Relaxed structures: amorphous C39N31Si30 at 2.971 g/cm³

A learned potential made each cell by melting and quenching, and DFT then relaxed it at 0 K.

A cell of the glass, at a fixed density (C38N30Si29), relaxed in r2SCAN+rVV10:
97
Lattice="9.8138 0 0 0 9.8138 0 0 0 9.8138" pbc="T T T"
C 5.879 2.093 0.007
N 8.597 5.357 0.198
Si 0.093 4.253 0.321
N 3.456 9.76 0.333
Si 3.144 5.366 0.415
C 4.639 4.144 0.52
N 0.847 8.282 0.521
N 6.171 6.464 0.854
N 1.649 1.633 0.973
Si 2.493 8.425 1.103
C 8.689 0.788 1.217
N 3.343 6.972 1.234
C 6.411 2.022 1.28
Si 7.941 6.363 1.346
N 7.965 8.06 1.269
Si 6.49 9.015 1.316
Si 9.41 8.862 1.587
C 7.215 0.844 1.841
Si 3.048 0.923 1.767
N 9.779 3.558 1.829
C 5.154 4.039 1.803
Si 0.243 1.892 1.936
Si 4.893 6.911 1.945
C 6.216 3.148 2.148
N 2.349 4.861 2.264
N 5.331 8.477 2.551
N 2.345 9.326 2.561
N 9.107 6.011 2.715
Si 0.601 4.765 2.807
C 4.743 5.034 2.808
C 4.188 1.382 3.139
C 3.299 5.163 3.171
C 7.408 0.868 3.322
N 9.712 8.603 3.286
C 6.917 3.247 3.364
N 0.623 1.487 3.563
Si 1.158 9.65 3.75
C 5.756 5.296 3.832
C 7.504 2.079 3.936
Si 4.668 9.554 3.917
Si 9.165 7.147 4.026
C 6.831 4.429 4.154
C 3.908 2.119 4.258
N 0.715 4.166 4.383
C 3.044 5.817 4.378
C 5.469 6.342 4.668
Si 7.482 9.432 4.718
Si 0.211 2.62 4.839
N 7.698 7.653 4.844
C 4.11 6.47 5.003
N 5.835 9.481 5.231
C 8.192 2.203 5.275
Si 1.528 5.351 5.312
C 3.72 2.567 5.417
N 0.256 6.58 5.384
N 1.517 9.397 5.395
C 7.246 4.494 5.522
C 6.521 6.91 5.56
Si 3.18 9.073 5.704
C 8.442 0.779 5.948
C 7.456 3.218 6.134
C 3.909 7.398 6.053
N 0.993 2.177 6.294
C 7.104 5.72 6.358
Si 0.547 0.528 6.481
Si 5.546 8.269 6.474
Si 2.534 2.876 6.728
Si 8.892 6.538 6.67
N 2.167 4.611 6.762
C 7.568 0.612 7.124
C 6.614 2.835 7.218
N 3.622 9.229 7.451
C 6.593 1.442 7.578
N 9.481 5.208 7.571
Si 3.323 7.409 7.725
C 6.581 5.232 7.831
N 8.923 7.876 7.842
C 5.955 3.814 8.044
Si 1.311 5.405 7.988
N 1.668 7.095 7.97
N 1.014 0.031 8.058
N 2.825 2.048 8.263
C 6.089 8.269 8.314
Si 7.912 9.149 8.378
Si 8.181 4.63 8.514
Si 3.878 0.656 8.592
Si 0.623 8.272 8.604
C 5.776 0.994 8.799
N 4.046 6.27 8.761
Si 5.744 6.507 8.956
Si 1.389 1.423 9.08
C 9.345 1.865 9.087
N 8.962 3.129 9.079
C 5.397 3.406 9.311
C 6.099 9.374 9.28
C 8.666 0.617 9.525
N 1.607 4.81 9.554

A cell of the glass, at a fixed density (C40N32Si31), relaxed in r2SCAN+rVV10:
103
Lattice="10.0188 0 0 0 10.0188 0 0 0 10.0188" pbc="T T T"
Si 4.309 5.851 0.138
Si 4.106 1.807 0.157
N 1.001 3.908 0.161
N 4.774 7.558 0.532
Si 9.365 3.235 0.705
N 5.721 1.853 0.809
N 1.135 0.09 0.933
Si 9.364 9.991 0.874
N 2.887 2.297 1.275
Si 2.262 3.97 1.361
C 0.911 7.166 1.382
C 8.415 6.38 1.51
C 3.774 4.963 1.616
Si 1.576 1.411 1.913
C 9.858 6.33 1.851
N 0.141 2.275 2.1
C 8.125 3.768 2.108
C 1.986 7.448 2.085
C 7.729 7.491 2.173
Si 4.8 8.027 2.204
Si 5.767 1.196 2.44
C 7.718 5.154 2.41
C 8.309 9.754 2.396
C 0.042 5.27 2.64
C 6.39 7.134 2.557
N 4.79 9.745 2.649
C 2.99 7.978 2.698
C 1.286 4.641 2.776
C 6.4 5.781 2.859
C 7.509 0.777 2.985
C 4.074 4.924 3.013
C 8.439 8.431 3.063
C 8.888 4.714 3.287
Si 9.207 2.872 3.405
N 2.264 1.106 3.51
Si 3.248 9.601 3.486
C 5.267 5.284 3.613
N 5.077 2.175 3.711
C 1.744 4.636 4.011
C 3.158 4.284 4.122
Si 3.483 2.475 4.285
C 8.896 8.118 4.314
C 7.446 0.972 4.405
Si 6.314 2.37 4.943
N 0.026 2.561 4.871
Si 1.163 1.324 5.009
C 9.194 6.815 4.956
C 9.251 9.361 5.036
N 6.93 3.935 5.202
C 8.142 0.258 5.342
C 1.108 5.085 5.276
C 0.521 6.481 5.282
C 0.543 9.666 5.271
Si 5.55 4.963 5.403
C 1.604 8.743 5.373
C 3.01 9.176 5.351
Si 7.979 5.447 5.587
C 1.573 7.389 5.564
N 3.879 8.015 5.638
C 3.487 0.428 5.906
C 2.744 1.742 5.918
Si 2.888 4.99 6.01
C 4.82 0.343 6.172
C 2.911 6.947 6.152
Si 0.196 3.768 6.293
N 6.445 6.183 6.278
C 5.554 1.513 6.408
Si 5.323 8.659 6.507
N 4.448 4.347 6.571
C 7.659 0.23 6.79
N 8.857 4.747 6.824
N 6.975 8.922 6.933
C 6.753 1.433 7.092
N 1.749 3.983 7.438
N 9.555 2.566 7.455
Si 2.485 2.393 7.703
N 8.743 9.989 7.722
Si 8.314 3.591 7.976
Si 5.141 3.673 8.047
Si 6.129 6.421 7.977
Si 3.036 7.265 8.047
N 4.819 7.831 8.047
C 6.793 2.558 8.079
Si 9.759 1.198 8.328
N 1.485 1.149 8.478
Si 7.885 8.715 8.568
N 3.882 2.696 8.711
N 7.51 7.003 8.744
N 1.961 8.391 8.805
Si 1.385 4.984 8.912
N 0.146 6.223 8.926
N 5.471 5.166 8.966
N 2.884 5.888 9.081
N 8.437 4.239 9.544
Si 5.052 8.908 9.523
N 6.61 9.676 9.481
Si 2.143 9.937 9.489
Si 6.946 1.382 9.649
Si 8.548 5.938 9.612
Si 0.617 7.691 9.638
N 3.827 0.13 9.738
N 9.257 8.696 9.77
N 8.797 1.501 9.981

A cell of the glass, at a fixed density (C38N30Si29), relaxed in r2SCAN+rVV10:
97
Lattice="9.8138 0 0 0 9.8138 0 0 0 9.8138" pbc="T T T"
Si 8.848 0.604 0.034
C 3.387 4.401 0.046
Si 9.499 7.392 0.12
C 1.476 7.585 0.233
C 2.072 3.967 0.326
N 5.557 1.614 0.428
N 7.053 3.675 0.405
C 5.408 5.603 0.698
N 8.834 5.905 0.676
N 8.656 8.772 0.804
C 0.071 2.853 0.965
C 5.816 7.881 1.029
C 4.248 4.864 1.101
Si 2.229 1.449 1.361
C 1.404 3.168 1.424
C 8.894 1.962 1.526
C 6.023 6.574 1.54
C 1.88 7.772 1.637
C 1.011 0.345 2.011
Si 7.514 3.184 2.004
Si 5.273 1.457 2.067
C 6.135 8.72 2.151
N 3.654 1.926 2.28
C 3.714 5.081 2.411
Si 9.055 5.741 2.381
Si 8.02 8.578 2.404
C 1.521 8.868 2.434
Si 2.284 6.265 2.674
N 5.355 9.653 2.76
N 7.793 4.693 2.885
N 0.808 5.329 2.918
N 6.38 2.383 3.027
Si 9.548 1.154 3.203
Si 1.132 3.678 3.207
Si 6.433 5.734 3.275
N 8.727 7.207 3.257
C 4.714 5.187 3.413
N 8.19 0.058 3.471
N 9.488 2.964 3.839
Si 3.39 1.934 3.944
N 3.206 0.22 4.315
Si 1.706 9.226 4.279
N 2.167 3.009 4.408
C 2.539 6.8 4.422
Si 4.768 9.398 4.611
N 0.625 0.676 4.744
C 4.622 5.582 4.732
Si 6.357 2.328 4.781
Si 9.476 7.155 4.872
N 6.093 8.307 4.853
Si 7.552 9.399 4.992
N 4.679 2.161 5.071
Si 8.82 3.861 5.156
C 1.571 7.583 5.214
C 6.021 5.949 5.317
C 3.386 6.083 5.267
Si 1.225 2.065 5.554
N 7.163 3.597 5.594
N 9.296 5.554 5.557
N 7.101 1.048 5.748
N 8.654 8.392 5.832
C 5.956 7.298 5.86
N 9.731 2.93 6.385
N 4.517 9.637 6.369
Si 4.029 1.504 6.567
C 2.832 6.132 6.578
C 1.901 7.165 6.631
N 2.344 1.71 6.814
Si 6.579 4.776 6.75
C 5.638 7.611 7.169
Si 9.555 5.697 7.287
Si 7.446 1.537 7.432
C 9.137 2.266 7.391
C 5.022 8.897 7.381
Si 9.064 8.874 7.432
C 2.726 5.156 7.668
N 8.019 5.012 7.819
N 0.853 9.446 7.825
N 4.777 1.993 7.946
C 1.343 4.923 8.018
C 5.306 4.564 8.235
N 9.438 7.297 8.151
N 7.949 0.066 8.276
Si 1.583 1.122 8.259
Si 1.451 7.874 8.288
C 3.766 4.624 8.47
C 5.699 7.025 8.545
C 9.805 1.98 8.667
C 4.876 9.146 8.75
Si 6.046 2.83 8.969
C 1.141 4.112 9.122
C 5.6 5.763 9.078
Si 4.367 0.959 9.22
C 9.736 3.371 9.422
Si 8.261 4.583 9.475
C 5.429 8.086 9.477
N 2.708 1.084 9.571

A cell of the glass, at a fixed density (C40N32Si31), relaxed in r2SCAN+rVV10:
103
Lattice="10.0188 0 0 0 10.0188 0 0 0 10.0188" pbc="T T T"
Si 7.998 7.446 0.037
Si 4.288 7.929 0.22
C 8.287 9.233 0.421
C 2.125 5.609 0.484
C 7 9.858 0.546
Si 3.841 5.048 0.583
C 9.773 5.56 0.683
C 8.021 3.221 0.774
C 9.473 9.871 0.791
C 9.481 1.266 0.934
Si 0.981 2.359 0.905
N 4.734 6.462 0.929
Si 2.176 9.79 0.88
C 0.975 5.017 0.991
Si 3.912 2.064 1.137
C 8.239 1.809 1.209
C 7.042 0.986 1.341
N 7.467 6.411 1.329
N 0.592 9.122 1.261
N 2.302 1.393 1.404
N 3.408 8.78 1.475
N 3.867 3.695 1.582
Si 8.309 4.899 1.628
N 1.058 3.833 1.812
Si 5.976 6.668 2.037
C 4.727 1.174 2.512
C 6.213 1.306 2.465
Si 2.553 3.847 2.724
N 5.82 8.259 2.789
Si 4.401 9.278 2.812
Si 0.109 8.976 3.008
N 5.766 5.46 3.178
N 8.339 4.608 3.337
N 2.809 5.38 3.395
N 8.451 9.436 3.419
C 6.904 1.495 3.627
C 4.066 1.766 3.72
C 1.137 0.13 3.931
C 2.95 2.545 3.902
N 0.369 7.457 3.877
C 8.221 0.846 4.001
Si 7.061 8.461 3.96
C 9.331 1.789 4.148
Si 4.352 5.82 4.079
Si 1.883 6.636 4.238
Si 9.156 3.558 4.41
Si 7.04 5.321 4.395
C 3.468 8.949 4.387
C 0.575 1.283 4.454
N 7.66 6.963 4.582
C 3.522 7.401 4.571
C 2.148 9.572 4.744
C 6.175 1.919 4.788
C 4.826 1.77 4.894
N 0.731 3.89 5.112
Si 1.725 2.465 5.229
Si 9.192 7.387 5.243
N 6.54 9.289 5.393
N 5.328 5.28 5.455
N 7.864 4.106 5.699
C 3.901 8.27 5.711
Si 7.946 0.187 5.788
Si 1.152 5.392 5.877
C 1.839 9.351 6.068
Si 6.861 2.711 6.248
N 9.032 8.9 6.203
N 9.679 6.134 6.325
Si 4.259 1.793 6.601
Si 5.405 8.823 6.562
C 5.172 5.772 6.666
C 2.797 8.52 6.662
N 7.899 1.501 6.946
N 2.488 2.18 6.938
Si 8.737 4.929 7.062
Si 0.343 9.342 7.136
N 5.411 2.934 7.159
N 2.173 5.017 7.23
N 4.793 0.292 7.313
C 6.294 6.194 7.472
N 9.771 3.642 7.659
Si 3.683 5.7 7.814
C 6.073 7.574 7.844
C 2.42 7.99 7.844
N 0.222 0.815 8.024
Si 1.439 3.689 7.971
Si 8.992 2.083 8.139
C 7.29 5.299 8.081
N 1.033 8.107 8.19
Si 1.853 1.259 8.379
Si 5.355 3.367 8.786
C 7.046 4.149 8.819
C 3.157 7.209 8.829
Si 4.604 0.364 8.991
N 4.183 4.564 9
C 6.526 8.053 9.042
N 2.817 0.103 9.229
C 0.773 7.162 9.187
N 1.613 2.709 9.318
C 7.97 3.173 9.421
N 4.779 1.956 9.649
C 1.999 6.639 9.614
C 9.633 6.641 9.774
C 5.845 9.159 9.796

A cell of the glass, at a fixed density (C38N30Si29), relaxed in r2SCAN+rVV10:
97
Lattice="9.8138 0 0 0 9.8138 0 0 0 9.8138" pbc="T T T"
Si 0.632 7.505 0.308
N 8.74 7.282 0.512
N 0.492 9.274 0.517
N 7.869 0.111 0.752
Si 2.141 9.758 0.827
N 9.307 4.615 1.046
N 5.141 0.563 1.144
Si 4.05 2.033 1.145
N 7.21 2.726 1.106
Si 1.208 4.965 1.068
Si 8.887 2.993 1.192
Si 6.037 3.975 1.16
N 6.594 5.605 1.47
Si 8.31 5.924 1.465
Si 5.384 6.865 1.471
Si 6.837 1.112 1.645
N 2.452 1.468 1.561
Si 8.62 8.648 1.552
C 3.021 8.452 1.749
N 3.845 6.103 1.904
C 1.384 6.657 1.85
C 2.814 7.078 1.861
N 4.782 3.253 2.154
N 2.126 3.983 2.21
Si 4.489 9.266 2.434
Si 1.534 2.416 2.68
N 9.633 2.551 2.668
Si 3.709 4.49 2.734
N 5.585 8.021 2.688
C 0.681 6.411 3.228
C 8.959 6.497 3.151
C 8.419 7.938 3.213
C 7.134 0.653 3.34
N 4.357 0.606 3.672
N 7.26 3.787 3.843
Si 6.681 8.069 4.008
C 8.293 0.338 4.179
N 1.798 1.644 4.22
Si 8.819 3.033 4.166
Si 7.944 5.432 4.278
C 1.403 5.863 4.335
N 4.308 4.359 4.354
C 8.662 8.852 4.426
Si 5.842 0.704 4.52
C 0.72 0.858 4.627
Si 3.047 0.508 4.728
C 2.824 6.314 4.74
N 6.655 6.493 4.703
C 2.204 8.725 4.657
C 9.122 1.335 4.895
Si 5.842 3.564 4.855
C 0.97 9.321 4.908
C 9.211 4.565 5.297
C 2.693 7.572 5.343
N 6.003 9.041 5.342
C 0.808 5.08 5.41
C 3.769 5.328 5.39
C 9.685 8.598 5.435
N 5.756 2.009 5.615
Si 5.559 5.978 5.934
N 6.339 4.456 6.249
N 3.421 0.779 6.345
C 3.004 4.654 6.504
C 1.617 4.696 6.552
C 9.783 7.762 6.562
Si 9.203 1.206 6.726
Si 7.981 4.186 6.793
C 2.491 7.528 6.813
Si 4.823 1.546 6.982
Si 6.135 8.74 7.01
N 5.507 7.174 7.13
C 1.12 7.344 7.182
N 8.567 2.7 7.349
C 8.536 7.592 7.266
N 0.953 1.503 7.473
C 3.736 4.126 7.628
C 7.845 8.717 7.622
C 8.124 6.368 7.725
Si 2.563 1.175 7.77
N 8.593 0.08 7.87
N 5.469 0.228 7.958
C 1.116 4.413 7.969
C 3.718 2.702 8.081
C 2.952 7.185 8.062
Si 0.218 2.861 8.266
C 7.974 5.255 8.254
C 4.567 4.863 8.483
Si 4.618 6.702 8.482
C 1.527 6.823 8.592
C 1.367 5.325 8.949
N 3.029 0.121 9.151
C 4.383 2.762 9.365
Si 4.724 9.456 9.395
Si 9.107 0.508 9.457
C 5 3.996 9.497
N 9.679 2.112 9.776
N 5.176 7.753 9.775
